Relaxed structures: Pm-3m LiTl(110) on Pm-3m LaPd3(110)

3 cells of LiTl(110) on 2 of LaPd3(110), with [1-11] along [1-10]; the film is strained by −0.4% and −0.4% in the plane and +0.3% along its normal. The learned potential PET-MAD placed the film on the substrate, for up to three pairs of terminations. DFT then relaxed up to 6 Å on each side of the interface, with the rest of the substrate held and the rest of the film rigid, and the same atoms of each slab alone.

The interface (8 La, 15 Li, 24 Pd and 15 Tl atoms), relaxed in r2SCAN+rVV10:
62
Lattice="0 5.9167 0 -8.3675 0 0 0 0 35.84" pbc="T T F"
La -8.363 0.014 6.935
La -4.179 0.014 6.935
Pd -8.366 2.962 7.159
Pd -4.182 2.962 7.159
Pd -6.273 1.433 8.362
Pd -2.089 1.433 8.362
Pd -6.271 4.492 8.363
Pd -2.088 4.492 8.363
Pd -8.364 0.005 9.841
Pd -4.18 0.005 9.841
La -4.186 2.961 9.957
La -0.003 2.961 9.957
Pd -6.275 1.474 11.394
Pd -2.091 1.474 11.394
Pd -6.277 4.446 11.39
Pd -2.093 4.446 11.39
La -0.007 0.006 12.871
Pd -4.19 2.958 12.885
Pd 0 2.966 12.859
La -4.181 5.912 12.867
Pd -6.264 1.487 14.319
Pd -2.109 1.488 14.315
Pd -6.268 4.44 14.342
Pd -2.107 4.426 14.326
Pd -8.361 0.011 15.83
La -8.331 2.973 15.798
La -4.218 2.945 15.892
Pd -4.224 5.894 15.851
Pd -2.039 1.491 17.118
Pd -2.093 4.617 17.13
Pd -6.318 1.282 17.187
Pd -6.348 4.516 17.26
Tl -3.69 0.178 18.824
Li -0.231 1.323 18.937
Tl -0.257 4.317 19.067
Li -2.903 3.112 19.167
Tl -5.832 2.744 19.394
Li -6.235 5.703 19.524
Li -1.758 5.555 21.416
Li -4.464 1.519 21.57
Tl -4.496 4.496 21.625
Tl -7.384 0.831 21.711
Tl -1.689 2.59 21.654
Li -7.358 3.792 21.68
Tl -3.133 0.67 24.05
Li -0.344 1.656 24.05
Tl -5.922 2.642 24.05
Li -3.133 3.628 24.05
Tl -0.344 4.614 24.05
Li -5.922 5.6 24.05
Li -4.531 1.655 26.355
Li -7.321 3.627 26.355
Li -1.742 5.599 26.355
Tl -7.319 0.672 26.543
Tl -1.741 2.644 26.543
Tl -4.53 4.616 26.543
Tl -3.14 0.661 28.817
Tl -5.929 2.634 28.817
Tl -0.351 4.606 28.817
Li -0.354 1.65 28.925
Li -3.143 3.622 28.925
Li -5.932 5.594 28.925

The strained slab of Pm-3m LiTl(110) alone (15 Li and 15 Tl atoms), relaxed in r2SCAN+rVV10:
30
Lattice="0 5.9167 0 -8.3675 0 0 0 0 23.04" pbc="T T F"
Li -0.379 1.634 6.633
Li -3.186 3.591 6.635
Tl -5.965 2.617 6.747
Li -5.97 5.578 6.652
Tl -3.169 0.634 6.753
Tl -0.394 4.587 6.752
Tl -7.366 0.644 9.038
Tl -1.78 2.612 9.043
Tl -4.57 4.581 9.04
Li -4.572 1.621 9.215
Li -7.359 3.603 9.218
Li -1.781 5.568 9.226
Tl -3.169 0.646 11.532
Li -0.38 1.632 11.532
Tl -5.958 2.618 11.532
Li -3.169 3.604 11.532
Tl -0.38 4.59 11.532
Li -5.958 5.577 11.532
Li -4.567 1.631 13.837
Li -7.357 3.604 13.837
Li -1.778 5.576 13.837
Tl -7.356 0.648 14.025
Tl -1.777 2.62 14.025
Tl -4.566 4.593 14.025
Tl -3.176 0.638 16.298
Tl -5.965 2.61 16.298
Tl -0.387 4.582 16.298
Li -0.39 1.626 16.407
Li -3.179 3.599 16.407
Li -5.968 5.571 16.407

The interface (8 La, 15 Li, 24 Pd and 15 Tl atoms), relaxed in r2SCAN+rVV10:
62
Lattice="0 5.9167 0 -8.3675 0 0 0 0 35.84" pbc="T T F"
Pd -6.277 0.977 6.606
Pd -2.094 0.977 6.606
La -8.363 2.943 7.522
La -4.179 2.943 7.522
Pd -4.184 5.822 7.88
Pd 0 5.822 7.88
Pd -6.275 4.38 9.138
Pd -2.091 4.38 9.138
Pd -6.274 1.546 9.242
Pd -2.09 1.546 9.242
Pd -8.365 2.982 10.6
Pd -4.182 2.982 10.6
La -4.183 5.916 10.686
La 0 5.916 10.686
Pd -6.276 1.479 12.131
Pd -2.092 1.479 12.131
Pd -6.276 4.438 12.131
Pd -2.092 4.438 12.131
La -8.346 2.964 13.52
Pd -0.002 0.004 13.615
Pd -4.187 5.907 13.649
La -4.211 2.959 13.701
Pd -6.329 1.365 14.999
Pd -2.088 1.468 15.03
Pd -2.03 4.524 14.986
Pd -6.302 4.478 15.119
Pd -8.258 3.031 16.481
La -4.123 5.789 16.599
La -0.141 0.216 16.657
Pd -5.149 2.651 17.041
Pd -2.511 3.058 17.236
Pd -6.633 4.671 17.986
Tl -8.297 2.802 19.344
Tl -5.617 0.966 19.354
Li -2.719 1.756 19.501
Tl -2.436 4.771 19.458
Li -5.045 3.698 19.626
Li -8.119 5.74 19.917
Li -3.944 5.832 21.838
Li -6.695 1.834 21.924
Tl -1.181 0.885 22.018
Tl -3.83 2.878 22.009
Li -1.079 3.841 21.955
Tl -6.645 4.742 22.004
Tl -5.287 0.851 24.37
Li -2.498 1.837 24.37
Tl -8.076 2.823 24.37
Li -5.287 3.809 24.37
Tl -2.498 4.795 24.37
Li -8.076 5.781 24.37
Li -6.686 1.836 26.675
Li -1.107 3.808 26.675
Li -3.896 5.781 26.675
Tl -1.106 0.853 26.863
Tl -3.895 2.825 26.863
Tl -6.684 4.797 26.863
Tl -5.294 0.843 29.136
Tl -8.084 2.815 29.136
Tl -2.505 4.787 29.136
Li -2.508 1.831 29.245
Li -5.297 3.803 29.245
Li -8.087 5.776 29.245

The interface (8 La, 15 Li, 24 Pd and 15 Tl atoms), relaxed in r2SCAN+rVV10:
62
Lattice="0 5.9167 0 -8.3675 0 0 0 0 35.84" pbc="T T F"
Pd -6.272 1.39 6.673
Pd -2.088 1.39 6.673
Pd -6.273 4.548 6.675
Pd -2.089 4.548 6.675
La -8.367 2.969 7.726
La -4.183 2.969 7.726
Pd -8.364 0.011 7.917
Pd -4.18 0.011 7.917
Pd -6.274 1.533 9.431
Pd -2.09 1.533 9.431
Pd -6.274 4.392 9.43
Pd -2.09 4.392 9.43
La -4.184 0.003 10.79
La 0 0.003 10.79
Pd -8.365 2.963 10.842
Pd -4.181 2.963 10.842
Pd -6.263 1.477 12.316
Pd -2.117 1.477 12.32
Pd -6.259 4.446 12.322
Pd -2.117 4.44 12.321
La -0.018 2.97 13.711
Pd -0.007 0.003 13.777
La -4.198 2.954 13.831
Pd -4.204 5.909 13.828
Pd -6.329 1.428 15.202
Pd -2.093 1.383 15.192
Pd -6.313 4.479 15.236
Pd -2.083 4.532 15.213
La -0.006 0.069 16.737
Pd -8.148 3.022 16.765
La -4.344 5.892 16.75
Pd -5.328 2.852 17.336
Tl -2.447 2.915 17.483
Li -7.223 3.408 19.234
Tl -6.706 0.585 19.544
Li -1.561 4.892 19.641
Li -3.914 1.57 19.675
Tl -4.433 4.306 19.71
Li -0.114 1.504 21.667
Tl -2.738 0.385 21.936
Tl -5.676 2.428 21.897
Li -2.799 3.327 21.946
Tl -8.32 4.447 21.913
Li -5.56 5.408 22.059
Tl -6.972 0.451 24.321
Li -4.183 1.437 24.321
Tl -1.393 2.423 24.321
Li -6.972 3.409 24.321
Tl -4.183 4.396 24.321
Li -1.393 5.382 24.321
Li -0.003 1.437 26.626
Li -2.792 3.409 26.626
Li -5.581 5.381 26.626
Tl -2.791 0.453 26.814
Tl -5.58 2.425 26.814
Tl -0.001 4.398 26.814
Tl -6.979 0.443 29.087
Tl -1.401 2.415 29.087
Tl -4.19 4.388 29.087
Li -4.193 1.431 29.196
Li -6.982 3.404 29.196
Li -1.404 5.376 29.196
